Relaxed point defects in YRh2Si2 (I4/mmm)

Each is one defect in a periodic cell, named by the atoms that it adds and removes. Nearby atoms may have rearranged, and its site needn't be the most stable one. Unless it was free, the lattice is the bulk crystal's, which may come from another functional.

One Rh vacancy (Rh23Si24Y12), relaxed in r2SCAN:
59
Lattice="0 0 9.9608 -2.0194 -10.0972 -4.9804 4.0389 -28.2721 0" pbc="T T T"
Si 0.01 -24.233 -3.754
Si -0.01 -20.194 -3.754
Rh 2.023 -32.325 -2.488
Rh 2.027 -28.265 -2.49
Rh 0 -22.214 -2.49
Rh -0.004 -18.175 -2.493
Rh -0.001 -14.137 -2.49
Si 2.013 -38.26 -1.325
Si 2.026 -34.44 -1.325
Si 2.022 -30.291 -1.23
Si 2.029 -26.254 -1.196
Si 2.019 -22.224 -1.226
Y 4.036 -28.257 0.028
Y 0.011 -24.243 0.017
Y -0.011 -20.184 0.017
Y 0.001 -16.171 0.012
Y -0.01 -12.106 -0.017
Y -0.015 -8.074 -0.028
Y -0.015 -4.038 -0.012
Si 2.018 -38.36 1.196
Si 2.02 -34.34 1.196
Si 2.008 -30.297 1.226
Si 2.019 -22.214 1.227
Si 2.02 -18.173 1.23
Si 2.129 -26.259 1.325
Rh 2.019 -36.35 2.49
Rh 2.019 -32.315 2.493
Rh 1.996 -28.296 2.49
Rh 2.01 -24.224 2.49
Rh 0 -22.214 2.49
Rh 2.02 -20.194 2.49
Rh -0.014 -18.172 2.488
Rh 2.024 -16.155 2.488
Rh 0.021 -14.115 2.49
Rh -0.01 -10.088 2.49
Rh -0.008 -6.066 2.49
Rh -0.003 -2.005 2.493
Si 0 -24.233 3.753
Si 0 -20.195 3.753
Si 0.005 -16.144 3.755
Si 0 -12.107 3.754
Si -0.009 -8.077 3.785
Si -0.002 -4.039 3.75
Y 2.023 -34.346 5.008
Y 2.035 -30.292 4.969
Y 2.035 -26.256 4.953
Y 2.029 -22.225 4.964
Y 2.019 -18.16 4.992
Si -0.001 -16.158 6.211
Si 0 -12.116 6.208
Si 0.012 -4.034 6.206
Si -0.11 -8.071 6.306
Rh 2.029 -24.243 7.471
Rh 1.998 -20.216 7.471
Rh 2.034 -16.159 7.468
Rh 0.009 -10.107 7.471
Rh 0.024 -6.035 7.471
Rh 0 -2.015 7.473
Si 2.014 -18.187 8.735

One Si vacancy (Rh24Si23Y12), relaxed in r2SCAN:
59
Lattice="0 0 9.9608 -2.0194 -10.0972 -4.9804 4.0389 -28.2721 0" pbc="T T T"
Si -0.01 -20.2 -3.761
Rh 2.024 -36.351 -2.515
Rh 2.026 -32.306 -2.493
Rh 2.019 -28.273 -2.476
Rh -0.01 -22.216 -2.494
Rh -0.005 -18.181 -2.493
Rh 0.007 -14.139 -2.486
Si 2.024 -34.358 -1.25
Si 2.018 -30.293 -1.208
Si 2.019 -26.252 -1.212
Si 2.008 -22.225 -1.221
Y -0.013 -20.192 0.035
Y -0.001 -16.156 -0.005
Y -0.046 -12.071 -0.045
Y -0.04 -8.117 -0.043
Y -0.002 -4.026 0.035
Y 0 0 0.023
Si 2.014 -34.34 1.219
Si 2.022 -22.211 1.232
Si 2.029 -18.17 1.219
Si 2.019 -14.136 1.225
Si 2.02 -30.291 1.259
Si 2.031 -26.264 1.257
Rh 2.02 -36.35 2.505
Rh 2.001 -32.325 2.497
Rh 2.02 -28.277 2.465
Rh 2.012 -24.231 2.495
Rh 0.003 -22.221 2.495
Rh 2.025 -20.188 2.487
Rh 0.014 -18.156 2.497
Rh 2.03 -16.153 2.486
Rh 0.002 -14.126 2.486
Rh 0 -10.097 2.505
Rh -0.006 -6.063 2.487
Rh -0.005 -2.019 2.465
Si -0.028 -20.19 3.73
Si -0.004 -4.011 3.73
Si 0.012 -16.144 3.76
Si 0 -12.117 3.768
Si 0.002 -8.076 3.773
Y 2.059 -30.252 4.938
Y 2.065 -26.299 4.935
Y 2.022 -34.343 5.015
Y 2.02 -22.213 4.976
Y 2.032 -18.177 5.015
Y 2.019 -14.136 4.994
Si -0.003 -16.158 6.212
Si -0.012 -12.105 6.238
Si -0.001 -8.079 6.24
Si 0.005 -4.029 6.2
Si 0 0 6.23
Rh -0.001 -10.092 7.445
Rh 2.017 -24.244 7.467
Rh 2.005 -20.213 7.477
Rh 2.017 -16.149 7.475
Rh 0.019 -6.044 7.477
Rh -0.001 -2.019 7.485
Si 2.047 -18.179 8.711
Si 2.019 -14.136 8.741
